Relaxed surfaces of Ba6Cm2Mo3O18 (R-3)

Miller indices refer to the conventional cell with roughly a = 6.0 Å, c = 87.1 Å. A slab's termination, or an adsorbate's site, needn't be the most stable one. Unless it was free, the lattice is the bulk crystal's, which may come from another functional.

A (10-17) slab (Ba24Cm8Mo12O72, net moment 56 μB), relaxed in r2SCAN+U with the first 46 atoms held:
116
Lattice="5.976 0 0 -2.988 31.422 0 0 0 25.5261" pbc="T T F"
O -1.728 30.66 9.586
O 1.466 11.959 9.697
Mo 0 0.821 9.941
O 1.548 30.78 9.874
O 4.718 12.098 10.03
O 0.179 4.58 10.122
O 1.486 1.855 10.215
Cm 2.988 13.688 10.19
Ba 2.988 22.592 10.221
O -0.256 22.912 10.265
Ba 2.988 4.274 10.372
O 1.224 15.079 10.394
O 4.669 1.975 10.501
O 3.196 25.865 10.562
O 4.496 15.249 10.803
Mo 0 16.64 10.83
Ba 0 25.735 10.781
O 1.478 17.719 10.929
Ba 0 7.204 11.02
O 2.808 7.357 11.136
O 0.197 10.306 11.428
O -1.177 17.919 11.41
Ba 2.988 28.828 11.362
O 1.177 21.057 11.616
O -0.197 28.67 11.598
Ba 2.988 10.148 11.664
O 0.18 0.197 11.889
Ba 2.988 0.35 12.005
O -1.478 21.257 12.097
Ba 0 13.241 12.245
Mo 0 22.336 12.196
O 1.48 23.727 12.222
O 4.295 5.58 12.524
O 2.78 13.111 12.464
O -1.224 23.898 12.632
Ba 0 3.28 12.654
O 1.502 5.699 12.81
O 0.256 16.064 12.761
Ba 2.988 16.384 12.805
Cm 2.988 25.289 12.835
O 2.809 2.974 12.903
O 1.258 26.878 12.995
Mo 2.988 6.734 13.085
O 4.428 8.196 13.152
O -1.466 27.017 13.328
O 1.728 8.316 13.439
O 2.873 20.617 5.661
Ba -0.151 8.395 6.917
O 3.336 8.776 6.882
O 0.335 30.309 7.241
Mo 2.885 20.366 7.343
Ba 2.874 29.929 7.357
O 4.852 3.887 7.58
O -0.167 11.148 7.719
Ba 3.033 11.136 7.663
O 1.635 19.085 7.733
O 1.182 6.336 7.805
O 4.149 19.123 7.791
Ba 3.09 1.407 7.989
O 1.612 3.767 8.027
O 5.819 0.97 8.127
O 3.315 14.149 8.073
O -1.728 21.68 8.069
Cm -0.088 23.164 8.068
O 1.613 21.641 8.201
Mo 0.173 4.793 8.331
Ba -0.088 14.04 8.289
O 1.656 25.04 8.266
O -1.925 27.628 8.284
O -1.608 24.982 8.4
O 4.759 6.36 8.688
Cm 2.933 7.589 8.688
Ba 2.951 17.025 8.672
Mo 2.991 26.173 8.788
O -0.261 16.789 9.03
O 1.237 9.283 9.131
Cm -0.033 29.245 9.08
O 1.634 27.551 9.176
O 4.49 9.464 9.438
Ba -0.053 19.81 9.456
Mo -0.011 10.642 9.569
Mo 0.011 28.335 13.456
Ba 0.053 19.167 13.569
O 1.486 29.513 13.588
O 4.342 11.426 13.849
Cm 0.033 9.731 13.945
O -1.237 29.693 13.894
O 0.261 22.187 13.996
Mo 2.985 12.803 14.237
O 4.206 1.195 14.337
Cm -2.932 31.387 14.338
Ba 3.025 21.951 14.354
O 1.608 13.995 14.625
Mo 2.815 2.761 14.695
O 1.925 11.349 14.741
Ba 0.089 24.936 14.736
O 4.32 13.937 14.76
O -1.613 17.335 14.825
O 3.145 6.585 14.899
O 1.376 3.786 14.999
Ba -0.102 6.149 15.036
Cm 0.088 15.812 14.957
O 1.728 17.296 14.957
O 2.661 24.828 14.953
O 1.807 1.218 15.221
O 1.827 19.853 15.235
O -1.635 19.891 15.293
O 0.168 27.828 15.307
O 4.111 3.668 15.446
Ba 2.943 27.84 15.362
Ba 3.102 9.048 15.669
Mo 3.091 18.609 15.683
O -0.335 8.668 15.785
O 2.64 30.199 16.144
Ba 0.152 30.581 16.108
O 3.103 18.36 17.365

A (10-17) slab with OH added as an adsorbate (Ba24Cm8HMo12O73, net moment 55 μB), relaxed in r2SCAN+U with the first 36 atoms held:
118
Lattice="5.976 0 0 -2.988 31.422 0 0 0 25.5261" pbc="T T F"
O 2.873 20.617 5.661
Ba -0.151 8.395 6.917
O 3.336 8.776 6.882
O 0.335 30.309 7.241
Mo 2.885 20.366 7.343
Ba 2.874 29.929 7.357
O 4.852 3.887 7.58
O -0.167 11.148 7.719
Ba 3.033 11.136 7.663
O 1.635 19.085 7.733
O 1.182 6.336 7.805
O 4.149 19.123 7.791
Ba 3.09 1.407 7.989
O 1.612 3.767 8.027
O 5.819 0.97 8.127
O 3.315 14.149 8.073
O -1.728 21.68 8.069
Cm -0.088 23.164 8.068
O 1.613 21.641 8.201
Mo 0.173 4.793 8.331
Ba -0.088 14.04 8.289
O 1.656 25.04 8.266
O -1.925 27.628 8.284
O -1.608 24.982 8.4
O 4.759 6.36 8.688
Cm 2.933 7.589 8.688
Ba 2.951 17.025 8.672
Mo 2.991 26.173 8.788
O -0.261 16.789 9.03
O 1.237 9.283 9.131
Cm -0.033 29.245 9.08
O 1.634 27.551 9.176
O 4.49 9.464 9.438
Ba -0.053 19.81 9.456
Mo -0.011 10.642 9.569
O -1.728 30.66 9.586
O 1.421 11.976 9.662
Mo -0.022 0.789 9.914
O 1.594 30.674 9.854
O 4.676 12.102 9.966
O 0.187 4.624 10.145
Cm 2.928 13.626 10.122
Ba 2.974 22.764 10.221
O -0.096 23.017 10.203
O 1.412 1.825 10.284
O 4.579 1.92 10.346
Ba 3.12 4.337 10.399
O 1.194 15.025 10.515
O 3.197 25.948 10.578
Ba 0.027 25.774 10.736
O 4.517 15.065 10.804
Mo -0.124 16.549 10.826
Ba -0.041 7.316 11.028
O 2.84 7.375 11.038
O 1.291 17.668 11.141
O -1.44 17.733 11.271
Ba 2.923 28.839 11.332
O 0.185 10.403 11.448
O -0.239 28.615 11.515
Ba 3.045 10.065 11.605
O 1.337 21.242 11.852
O -1.392 21.278 11.94
O 0.039 0.197 11.976
Ba 2.969 0.337 11.986
Ba -0.11 13.181 12.257
Mo -0.001 22.429 12.254
O 1.367 23.914 12.257
O 2.645 12.771 12.405
O 4.354 5.69 12.533
O -1.304 23.939 12.467
O 2.939 2.998 12.702
Ba 0.098 3.232 12.67
O 1.526 5.768 12.717
O -0.012 15.924 12.844
Ba 2.869 16.129 12.817
Cm 2.98 25.317 12.94
Mo 2.986 6.827 12.982
O 1.31 26.942 12.969
O 4.483 8.331 13.091
O 1.786 8.46 13.326
O -1.413 26.942 13.279
Mo -0.034 28.315 13.411
Ba -0.061 19.021 13.453
O 1.395 29.562 13.546
O -1.372 29.596 13.785
Cm 0.061 9.793 13.969
O 4.252 11.345 13.984
O 0.101 22.339 14.057
Cm 2.965 31.309 14.105
Mo 2.881 12.709 14.207
Ba 2.942 21.818 14.222
O 1.635 1.25 14.264
O 4.221 1.205 14.315
Mo 3.022 2.873 14.541
O 1.527 13.979 14.482
O 4.199 13.922 14.627
O 4.459 3.867 14.822
O 3.117 6.688 14.799
O 4.221 17.252 14.799
Ba 0.064 25.008 14.754
Ba -0.072 6.178 14.934
O 1.845 11.381 14.95
O 1.597 17.241 14.883
O 1.633 3.886 14.961
Cm -0.061 15.721 14.98
O -1.772 19.815 15.125
O 1.692 19.807 15.087
O 2.651 25.055 15.068
O 0.153 27.831 15.245
Ba 2.894 27.896 15.314
Ba 3.142 9.095 15.645
Mo 2.943 18.542 15.573
O -0.286 8.665 15.753
O 2.866 30.504 16.002
Ba -0.024 31.057 15.982
O 2.955 2.117 16.53
H 2.17 2.531 16.902
O 2.951 18.36 17.263

A (10-17) slab with O added as an adsorbate (Ba24Cm8Mo12O73, net moment 56 μB), relaxed in r2SCAN+U with the first 36 atoms held:
117
Lattice="5.976 0 0 -2.988 31.422 0 0 0 25.5261" pbc="T T F"
O 2.873 20.617 5.661
Ba -0.151 8.395 6.917
O 3.336 8.776 6.882
O 0.335 30.309 7.241
Mo 2.885 20.366 7.343
Ba 2.874 29.929 7.357
O 4.852 3.887 7.58
O -0.167 11.148 7.719
Ba 3.033 11.136 7.663
O 1.635 19.085 7.733
O 1.182 6.336 7.805
O 4.149 19.123 7.791
Ba 3.09 1.407 7.989
O 1.612 3.767 8.027
O 5.819 0.97 8.127
O 3.315 14.149 8.073
O -1.728 21.68 8.069
Cm -0.088 23.164 8.068
O 1.613 21.641 8.201
Mo 0.173 4.793 8.331
Ba -0.088 14.04 8.289
O 1.656 25.04 8.266
O -1.925 27.628 8.284
O -1.608 24.982 8.4
O 4.759 6.36 8.688
Cm 2.933 7.589 8.688
Ba 2.951 17.025 8.672
Mo 2.991 26.173 8.788
O -0.261 16.789 9.03
O 1.237 9.283 9.131
Cm -0.033 29.245 9.08
O 1.634 27.551 9.176
O 4.49 9.464 9.438
Ba -0.053 19.81 9.456
Mo -0.011 10.642 9.569
O -1.728 30.66 9.586
O 1.424 11.965 9.671
Mo 0.023 0.818 9.948
O 1.564 30.703 9.864
O 4.679 12.1 9.964
O 0.203 4.642 10.149
Cm 2.927 13.623 10.121
O 1.472 1.877 10.198
Ba 2.986 22.807 10.2
O -0.121 23.059 10.196
O 4.604 1.983 10.344
Ba 3.043 4.304 10.331
O 1.192 15.014 10.509
O 3.184 25.928 10.59
Ba 0.034 25.81 10.735
O 4.518 15.054 10.797
Mo -0.126 16.539 10.827
Ba -0.088 7.309 11.024
O 2.832 7.341 11.034
O 1.289 17.653 11.154
O -1.441 17.719 11.282
Ba 2.944 28.951 11.375
O 0.174 10.388 11.45
O -0.125 28.704 11.532
Ba 3.034 10.052 11.605
O 1.335 21.264 11.822
O 0.133 0.302 11.895
Ba 3.051 0.26 11.904
O -1.385 21.347 11.918
Mo 0.03 22.477 12.231
O 1.391 23.949 12.186
Ba -0.114 13.159 12.256
O 2.65 12.747 12.4
Ba -0.095 3.299 12.492
O -1.267 24.04 12.497
O 4.274 5.604 12.555
O 2.699 2.91 12.673
O 1.442 5.773 12.702
O -0.014 15.892 12.842
Ba 2.863 16.1 12.817
Mo 2.914 6.797 12.972
Cm 2.987 25.355 12.961
O 4.467 8.269 13.092
O 1.291 26.941 13.118
O -1.439 27.099 13.196
O 1.778 8.446 13.301
Mo -0.011 28.389 13.421
Ba -0.059 18.99 13.466
O 1.444 29.622 13.577
O -1.288 29.775 13.792
Cm 0.027 9.742 13.971
O 4.229 11.286 13.981
O 0.118 22.374 14.028
O 4.182 1.277 14.199
Mo 2.868 12.669 14.204
Ba 2.964 21.729 14.168
Cm 0.066 0.111 14.31
Mo 2.78 2.81 14.488
O 1.518 13.935 14.479
O 4.194 13.864 14.636
O 1.33 3.818 14.788
O 3.052 6.653 14.79
O 4.216 17.193 14.799
Ba -0.009 25.025 14.767
Ba -0.219 6.095 14.95
O 1.821 11.337 14.933
O 1.594 17.181 14.888
Cm -0.066 15.682 14.983
O 2.583 24.19 14.992
O 1.693 19.737 15.102
O 1.831 1.315 15.192
O 4.072 3.774 15.18
O -1.759 19.74 15.158
O 3.236 25.466 15.339
O 0.054 27.972 15.291
Ba 2.991 28.078 15.333
Ba 3.103 9.059 15.642
Mo 2.943 18.483 15.593
O -0.317 8.601 15.751
Ba 0.147 30.685 16.044
O 2.639 30.404 16.136
O 2.945 18.283 17.281

A (10-17) slab with O added as an adsorbate (Ba24Cm8Mo12O73, net moment 54 μB), relaxed in r2SCAN+U with the first 36 atoms held:
117
Lattice="5.976 0 0 -2.988 31.422 0 0 0 25.5261" pbc="T T F"
O 2.873 20.617 5.661
Ba -0.151 8.395 6.917
O 3.336 8.776 6.882
O 0.335 30.309 7.241
Mo 2.885 20.366 7.343
Ba 2.874 29.929 7.357
O 4.852 3.887 7.58
O -0.167 11.148 7.719
Ba 3.033 11.136 7.663
O 1.635 19.085 7.733
O 1.182 6.336 7.805
O 4.149 19.123 7.791
Ba 3.09 1.407 7.989
O 1.612 3.767 8.027
O 5.819 0.97 8.127
O 3.315 14.149 8.073
O -1.728 21.68 8.069
Cm -0.088 23.164 8.068
O 1.613 21.641 8.201
Mo 0.173 4.793 8.331
Ba -0.088 14.04 8.289
O 1.656 25.04 8.266
O -1.925 27.628 8.284
O -1.608 24.982 8.4
O 4.759 6.36 8.688
Cm 2.933 7.589 8.688
Ba 2.951 17.025 8.672
Mo 2.991 26.173 8.788
O -0.261 16.789 9.03
O 1.237 9.283 9.131
Cm -0.033 29.245 9.08
O 1.634 27.551 9.176
O 4.49 9.464 9.438
Ba -0.053 19.81 9.456
Mo -0.011 10.642 9.569
O -1.728 30.66 9.586
O 1.422 11.977 9.661
Mo -0.004 0.793 9.91
O 1.601 30.674 9.878
O 4.675 12.106 9.962
O 0.195 4.623 10.146
Cm 2.927 13.626 10.122
O 1.435 1.824 10.246
Ba 2.976 22.762 10.218
O -0.087 23.015 10.202
O 4.6 1.911 10.378
Ba 3.039 4.307 10.463
O 1.192 15.027 10.518
O 3.198 25.948 10.577
Ba 0.028 25.773 10.737
O 4.515 15.068 10.806
Mo -0.126 16.55 10.826
Ba -0.065 7.307 11.02
O 2.847 7.388 11.037
O 1.288 17.671 11.143
O -1.443 17.735 11.268
Ba 2.932 28.835 11.329
O 0.181 10.415 11.448
O -0.26 28.591 11.512
Ba 3.041 10.068 11.602
O 1.355 21.254 11.848
O -1.376 21.254 11.921
O 0.147 0.216 12.005
Ba 2.985 0.344 11.992
Mo -0.003 22.42 12.246
Ba -0.112 13.183 12.255
O 1.35 23.929 12.267
O 2.641 12.777 12.405
O -1.325 23.909 12.452
O 4.324 5.673 12.55
O 2.823 2.919 12.741
Ba -0.015 3.229 12.715
O 1.504 5.801 12.697
O -0.015 15.931 12.847
Ba 2.866 16.128 12.819
Cm 2.985 25.306 12.932
Mo 2.965 6.84 12.983
O 1.361 26.971 12.955
O 4.487 8.328 13.092
O 1.787 8.482 13.326
O -1.365 26.896 13.283
Mo -0.02 28.301 13.403
Ba -0.064 19.009 13.457
O 1.379 29.587 13.508
O -1.372 29.56 13.815
Cm 0.05 9.798 13.966
O 4.246 11.351 13.981
O 0.099 22.327 14.049
Cm 2.95 31.28 14.106
O 4.273 1.195 14.184
Mo 2.878 12.714 14.206
Ba 2.941 21.805 14.215
O 1.606 1.23 14.494
O 1.525 13.989 14.477
Mo 2.919 2.919 14.618
O 4.197 13.927 14.628
Ba 0.073 24.984 14.749
O 3.094 6.706 14.799
O 4.218 17.251 14.805
O 4.371 3.878 14.924
O 1.541 3.996 14.854
Ba -0.113 6.198 14.944
O 1.595 17.239 14.89
O 1.839 11.394 14.952
Cm -0.064 15.716 14.983
O -1.775 19.814 15.123
O 1.69 19.805 15.084
O 2.648 25.05 15.063
O 0.194 27.819 15.235
Ba 2.903 27.857 15.312
Mo 2.94 18.54 15.576
Ba 3.129 9.108 15.655
O -0.3 8.688 15.759
O 2.721 30.438 15.984
Ba 0.047 30.965 15.986
O 2.77 2.001 16.3
O 2.949 18.367 17.267

A (10-17) slab with O added as an adsorbate (Ba24Cm8Mo12O73, net moment 54 μB), relaxed in r2SCAN+U with the first 36 atoms held:
117
Lattice="5.976 0 0 -2.988 31.422 0 0 0 25.5261" pbc="T T F"
O 2.873 20.617 5.661
Ba -0.151 8.395 6.917
O 3.336 8.776 6.882
O 0.335 30.309 7.241
Mo 2.885 20.366 7.343
Ba 2.874 29.929 7.357
O 4.852 3.887 7.58
O -0.167 11.148 7.719
Ba 3.033 11.136 7.663
O 1.635 19.085 7.733
O 1.182 6.336 7.805
O 4.149 19.123 7.791
Ba 3.09 1.407 7.989
O 1.612 3.767 8.027
O 5.819 0.97 8.127
O 3.315 14.149 8.073
O -1.728 21.68 8.069
Cm -0.088 23.164 8.068
O 1.613 21.641 8.201
Mo 0.173 4.793 8.331
Ba -0.088 14.04 8.289
O 1.656 25.04 8.266
O -1.925 27.628 8.284
O -1.608 24.982 8.4
O 4.759 6.36 8.688
Cm 2.933 7.589 8.688
Ba 2.951 17.025 8.672
Mo 2.991 26.173 8.788
O -0.261 16.789 9.03
O 1.237 9.283 9.131
Cm -0.033 29.245 9.08
O 1.634 27.551 9.176
O 4.49 9.464 9.438
Ba -0.053 19.81 9.456
Mo -0.011 10.642 9.569
O -1.728 30.66 9.586
O 1.428 11.975 9.651
O 1.601 30.652 9.847
Mo -0.021 0.781 9.912
O 4.675 12.106 9.955
O 0.189 4.63 10.143
Cm 2.927 13.631 10.121
Ba 2.972 22.772 10.213
O -0.092 23.013 10.205
O 1.406 1.821 10.272
O 4.575 1.893 10.355
O 1.192 15.025 10.512
Ba 3.03 4.246 10.551
O 3.196 25.94 10.576
Ba 0.028 25.785 10.743
O 4.514 15.069 10.799
Mo -0.124 16.556 10.826
Ba -0.061 7.294 11.01
O 2.829 7.409 10.981
O 1.294 17.671 11.133
O -1.44 17.74 11.265
Ba 2.923 28.83 11.321
O 0.183 10.426 11.443
O -0.239 28.552 11.53
Ba 3.033 10.085 11.587
O 1.335 21.238 11.839
O -1.397 21.27 11.924
O 0.07 0.156 11.982
Ba 2.962 0.387 12.023
Mo -0.007 22.42 12.235
Ba -0.114 13.197 12.26
O 1.369 23.912 12.26
O 2.64 12.792 12.4
O 4.324 5.737 12.525
O -1.317 23.934 12.454
O 1.515 5.825 12.691
O 2.87 2.915 12.763
Ba 0.043 3.161 12.768
O -0.015 15.933 12.838
Ba 2.867 16.141 12.817
Cm 2.977 25.313 12.932
Mo 2.968 6.858 12.989
O 1.33 26.899 12.97
O 4.462 8.371 13.077
O 1.778 8.505 13.299
O -1.417 26.906 13.283
Mo -0.034 28.302 13.425
Ba -0.064 19.036 13.455
O 1.421 29.505 13.543
O -1.365 29.558 13.816
Cm 0.042 9.798 13.944
O 4.255 11.37 13.971
O 0.089 22.326 14.038
Cm 2.96 31.262 14.101
O 4.29 1.154 14.234
Mo 2.878 12.729 14.202
Ba 2.939 21.84 14.223
O 1.611 1.175 14.33
O 1.525 14 14.474
O 4.196 13.942 14.627
Mo 2.958 2.932 14.731
Ba 0.059 24.994 14.744
O 4.414 3.957 14.8
O 3.087 6.728 14.794
O 4.22 17.267 14.793
O 1.541 3.989 14.899
O 1.844 11.403 14.944
O 1.594 17.255 14.878
Ba -0.086 6.143 14.959
Cm -0.064 15.737 14.979
O 2.675 24.992 15.044
O -1.773 19.83 15.126
O 1.689 19.821 15.087
O 0.168 27.742 15.226
Ba 2.888 27.877 15.33
Ba 3.128 9.128 15.645
Mo 2.94 18.559 15.571
O -0.29 8.709 15.734
O 2.803 30.476 15.999
Ba -0.002 31.2 16.084
O 3.012 2.178 16.365
O 2.949 18.372 17.261

A (10-17) slab with O2H added as an adsorbate (Ba24Cm8HMo12O74, net moment 55 μB), relaxed in r2SCAN+U with the first 36 atoms held:
119
Lattice="5.976 0 0 -2.988 31.422 0 0 0 25.5261" pbc="T T F"
O 2.873 20.617 5.661
Ba -0.151 8.395 6.917
O 3.336 8.776 6.882
O 0.335 30.309 7.241
Mo 2.885 20.366 7.343
Ba 2.874 29.929 7.357
O 4.852 3.887 7.58
O -0.167 11.148 7.719
Ba 3.033 11.136 7.663
O 1.635 19.085 7.733
O 1.182 6.336 7.805
O 4.149 19.123 7.791
Ba 3.09 1.407 7.989
O 1.612 3.767 8.027
O 5.819 0.97 8.127
O 3.315 14.149 8.073
O -1.728 21.68 8.069
Cm -0.088 23.164 8.068
O 1.613 21.641 8.201
Mo 0.173 4.793 8.331
Ba -0.088 14.04 8.289
O 1.656 25.04 8.266
O -1.925 27.628 8.284
O -1.608 24.982 8.4
O 4.759 6.36 8.688
Cm 2.933 7.589 8.688
Ba 2.951 17.025 8.672
Mo 2.991 26.173 8.788
O -0.261 16.789 9.03
O 1.237 9.283 9.131
Cm -0.033 29.245 9.08
O 1.634 27.551 9.176
O 4.49 9.464 9.438
Ba -0.053 19.81 9.456
Mo -0.011 10.642 9.569
O -1.728 30.66 9.586
O 1.422 11.974 9.662
Mo -0.021 0.784 9.912
O 1.598 30.68 9.859
O 4.677 12.103 9.966
O 0.189 4.624 10.144
Cm 2.929 13.627 10.123
Ba 2.973 22.763 10.221
O -0.105 23.028 10.205
O 1.416 1.817 10.28
O 4.588 1.92 10.362
Ba 3.114 4.349 10.378
O 1.192 15.022 10.514
O 3.199 25.95 10.577
Ba 0.033 25.77 10.729
O 4.515 15.069 10.805
Mo -0.122 16.55 10.826
Ba -0.042 7.317 11.032
O 2.835 7.366 11.034
O 1.298 17.665 11.135
O -1.433 17.74 11.271
Ba 2.932 28.822 11.332
O 0.185 10.401 11.448
O -0.221 28.659 11.533
Ba 3.043 10.064 11.605
O 1.3 21.219 11.841
O 0.07 0.196 11.998
Ba 2.961 0.312 11.991
O -1.423 21.338 11.97
O 1.427 23.877 12.241
Ba -0.11 13.18 12.259
Mo 0.009 22.448 12.264
O 2.644 12.766 12.403
O 4.346 5.682 12.53
O -1.24 24.013 12.496
Ba 0.07 3.23 12.637
O 2.896 3.018 12.668
O 1.518 5.768 12.725
O -0.008 15.926 12.842
Ba 2.872 16.131 12.818
Cm 2.984 25.338 12.945
Mo 2.981 6.824 12.983
O 1.211 26.86 12.952
O 4.48 8.327 13.085
O 1.787 8.457 13.325
O -1.524 27.076 13.281
Mo -0.027 28.328 13.43
Ba -0.058 19.03 13.451
O 1.5 29.471 13.544
O -1.242 29.699 13.855
Cm 0.058 9.786 13.969
O 4.256 11.345 13.984
O 0.12 22.351 14.065
Cm 2.957 31.3 14.119
Mo 2.882 12.708 14.204
Ba 2.944 21.829 14.235
O 4.209 1.206 14.258
O 1.637 1.283 14.351
Mo 2.998 2.874 14.494
O 1.531 13.98 14.482
O 4.202 13.924 14.617
O 4.457 3.834 14.805
O 3.121 6.682 14.798
O 4.224 17.255 14.798
Ba 0.063 25.029 14.767
Ba -0.082 6.16 14.949
O 1.846 11.378 14.943
O 1.598 17.246 14.879
O 1.597 3.858 14.974
Cm -0.059 15.724 14.978
O -1.768 19.819 15.125
O 1.696 19.812 15.083
O 2.661 25.081 15.073
O 0.16 27.782 15.24
Ba 2.892 27.901 15.358
Mo 2.946 18.546 15.571
Ba 3.139 9.087 15.652
O -0.291 8.656 15.75
O 2.812 30.52 16.005
Ba -0.058 31.165 16.091
O 3.088 2.238 16.548
H 1.2 2.481 16.543
O 1.788 2.002 17.157
O 2.952 18.364 17.26

A (10-17) slab with OH added as an adsorbate (Ba24Cm8HMo12O73, net moment 55 μB), relaxed in r2SCAN+U with the first 36 atoms held:
118
Lattice="5.976 0 0 -2.988 31.422 0 0 0 25.5261" pbc="T T F"
O 2.873 20.617 5.661
Ba -0.151 8.395 6.917
O 3.336 8.776 6.882
O 0.335 30.309 7.241
Mo 2.885 20.366 7.343
Ba 2.874 29.929 7.357
O 4.852 3.887 7.58
O -0.167 11.148 7.719
Ba 3.033 11.136 7.663
O 1.635 19.085 7.733
O 1.182 6.336 7.805
O 4.149 19.123 7.791
Ba 3.09 1.407 7.989
O 1.612 3.767 8.027
O 5.819 0.97 8.127
O 3.315 14.149 8.073
O -1.728 21.68 8.069
Cm -0.088 23.164 8.068
O 1.613 21.641 8.201
Mo 0.173 4.793 8.331
Ba -0.088 14.04 8.289
O 1.656 25.04 8.266
O -1.925 27.628 8.284
O -1.608 24.982 8.4
O 4.759 6.36 8.688
Cm 2.933 7.589 8.688
Ba 2.951 17.025 8.672
Mo 2.991 26.173 8.788
O -0.261 16.789 9.03
O 1.237 9.283 9.131
Cm -0.033 29.245 9.08
O 1.634 27.551 9.176
O 4.49 9.464 9.438
Ba -0.053 19.81 9.456
Mo -0.011 10.642 9.569
O -1.728 30.66 9.586
O 1.473 11.953 9.675
O 4.716 12.131 9.887
O 1.562 30.69 9.87
Mo 0.021 0.811 9.952
O 0.191 4.632 10.15
O 1.464 1.875 10.202
Cm 3.001 13.622 10.155
Ba 2.988 22.788 10.212
O -0.092 23.047 10.204
Ba 3.014 4.292 10.346
O 4.596 1.967 10.351
O 1.293 15.042 10.374
O 3.202 25.949 10.578
O -1.362 15.06 10.693
Ba 0.043 25.8 10.717
Mo -0.021 16.565 10.809
O 2.686 7.247 11.003
Ba -0.126 7.264 10.996
O 1.426 17.663 11.021
O -1.306 17.751 11.313
O 0.127 10.428 11.443
Ba 2.947 28.939 11.369
O -0.221 28.675 11.536
Ba 2.91 10.162 11.595
O 1.355 21.272 11.848
O 0.137 0.291 11.905
Ba 3.038 0.255 11.912
O -1.371 21.352 11.961
O 2.836 13.095 12.155
Ba 0.052 13.167 12.244
Mo 0.04 22.484 12.25
O 1.415 23.954 12.214
Ba -0.128 3.28 12.516
O -1.246 24.021 12.49
O 4.167 5.574 12.584
O 2.659 2.883 12.704
O 1.324 5.776 12.764
O 0.153 15.903 12.759
Ba 3.027 16.037 12.78
O 4.291 8.252 12.948
Cm 3.01 25.37 12.941
Mo 2.822 6.791 12.961
O 1.29 26.973 13.031
O 1.641 8.464 13.259
O -1.44 27.062 13.302
Ba 0.082 19.096 13.401
Mo -0.008 28.381 13.415
O 1.424 29.627 13.553
Cm -0.159 9.637 13.83
O -1.293 29.744 13.821
O 3.944 11.255 13.905
O 0.155 22.396 14.055
O 4.176 1.268 14.217
Ba 3.013 21.907 14.249
Cm 0.04 0.051 14.323
O 1.331 11.467 14.44
O 4.54 13.963 14.436
Mo 2.733 2.774 14.52
O 1.773 14.044 14.532
Mo 3.15 12.806 14.637
O -1.585 17.273 14.745
O 1.27 3.765 14.813
O 2.97 6.739 14.785
O 1.761 17.299 14.755
Ba 0.097 25.033 14.757
Cm 0.117 15.801 14.925
Ba -0.347 6.063 14.995
H 0.77 11.979 15.039
O 2.669 24.923 15.032
O 1.814 19.843 15.095
O -1.644 19.856 15.059
O 1.813 1.259 15.212
O 4.001 3.759 15.232
O 0.131 27.939 15.291
Ba 2.931 27.942 15.345
Mo 3.088 18.579 15.506
Ba 2.936 9.184 15.625
O -0.512 8.606 15.689
O 2.623 30.281 16.124
Ba 0.125 30.618 16.064
O 3.197 12.349 16.288
O 3.106 18.354 17.19

A (10-17) slab with O2H added as an adsorbate (Ba24Cm8HMo12O74, net moment 45 μB), relaxed in r2SCAN+U with the first 36 atoms held:
119
Lattice="5.976 0 0 -2.988 31.422 0 0 0 25.5261" pbc="T T F"
O 2.873 20.617 5.661
Ba -0.151 8.395 6.917
O 3.336 8.776 6.882
O 0.335 30.309 7.241
Mo 2.885 20.366 7.343
Ba 2.874 29.929 7.357
O 4.852 3.887 7.58
O -0.167 11.148 7.719
Ba 3.033 11.136 7.663
O 1.635 19.085 7.733
O 1.182 6.336 7.805
O 4.149 19.123 7.791
Ba 3.09 1.407 7.989
O 1.612 3.767 8.027
O 5.819 0.97 8.127
O 3.315 14.149 8.073
O -1.728 21.68 8.069
Cm -0.088 23.164 8.068
O 1.613 21.641 8.201
Mo 0.173 4.793 8.331
Ba -0.088 14.04 8.289
O 1.656 25.04 8.266
O -1.925 27.628 8.284
O -1.608 24.982 8.4
O 4.759 6.36 8.688
Cm 2.933 7.589 8.688
Ba 2.951 17.025 8.672
Mo 2.991 26.173 8.788
O -0.261 16.789 9.03
O 1.237 9.283 9.131
Cm -0.033 29.245 9.08
O 1.634 27.551 9.176
O 4.49 9.464 9.438
Ba -0.053 19.81 9.456
Mo -0.011 10.642 9.569
O -1.728 30.66 9.586
O 1.475 11.917 9.713
O 1.56 30.684 9.87
Mo 0.022 0.815 9.953
O 4.729 12.11 9.957
O 0.184 4.626 10.145
O -0.088 23.049 10.143
O 1.464 1.873 10.21
Cm 2.96 13.625 10.153
Ba 2.981 22.799 10.214
O 4.598 1.962 10.354
Ba 3.017 4.326 10.377
O 1.236 15.022 10.459
O 3.199 25.944 10.575
Ba 0.036 25.818 10.725
O -1.411 15.063 10.776
Mo -0.079 16.536 10.822
O 2.796 7.229 10.93
Ba -0.102 7.267 11.003
O 1.357 17.65 11.092
O -1.369 17.734 11.308
Ba 2.949 28.94 11.369
O 0.141 10.338 11.451
O -0.224 28.651 11.533
Ba 2.941 10.133 11.63
O 1.337 21.283 11.823
O 0.133 0.282 11.906
Ba 3.043 0.253 11.91
O -1.382 21.351 11.921
O 1.385 23.945 12.218
Ba -0.024 13.116 12.347
Mo 0.021 22.471 12.266
O 2.798 12.99 12.418
O -1.262 24.002 12.446
Ba -0.111 3.289 12.52
O 4.257 5.586 12.586
O 2.696 2.86 12.705
O 1.447 5.693 12.687
O 0.083 15.897 12.833
Ba 2.937 16.086 12.812
Cm 2.999 25.356 12.941
Mo 2.877 6.779 12.994
O 4.34 8.246 12.985
O 1.293 26.955 13.031
O 1.656 8.345 13.165
O -1.432 27.029 13.296
Ba 0.005 19.012 13.442
Mo -0.009 28.373 13.417
O 1.424 29.605 13.549
Cm -0.062 9.704 13.783
O -1.298 29.724 13.813
O 4.192 11.242 13.882
O 0.117 22.37 14.06
O 1.539 11.318 14.178
Cm 0.048 0.047 14.324
O 4.155 1.209 14.252
Mo 2.955 12.736 14.277
Ba 2.98 21.859 14.258
Mo 2.759 2.771 14.519
O 4.363 13.901 14.513
O 1.618 13.969 14.605
O 1.327 3.801 14.816
O 3.007 6.718 14.794
O 1.663 17.261 14.85
O 4.29 17.252 14.79
Ba 0.074 25.035 14.753
Ba -0.244 6.113 14.951
Cm 0.002 15.73 14.987
O 2.676 24.916 15.029
O -1.718 19.826 15.075
O 1.744 19.826 15.08
O 1.792 1.277 15.213
O 4.065 3.734 15.19
O 0.125 27.918 15.286
Ba 2.932 27.929 15.346
Mo 3 18.554 15.544
O -0.309 8.666 15.611
Ba 3.003 9.337 15.615
H 1.192 11.645 15.978
O 2.628 30.271 16.117
Ba 0.13 30.638 16.058
O 3.016 12.059 16.223
O 1.76 11.618 16.785
O 3.019 18.384 17.233
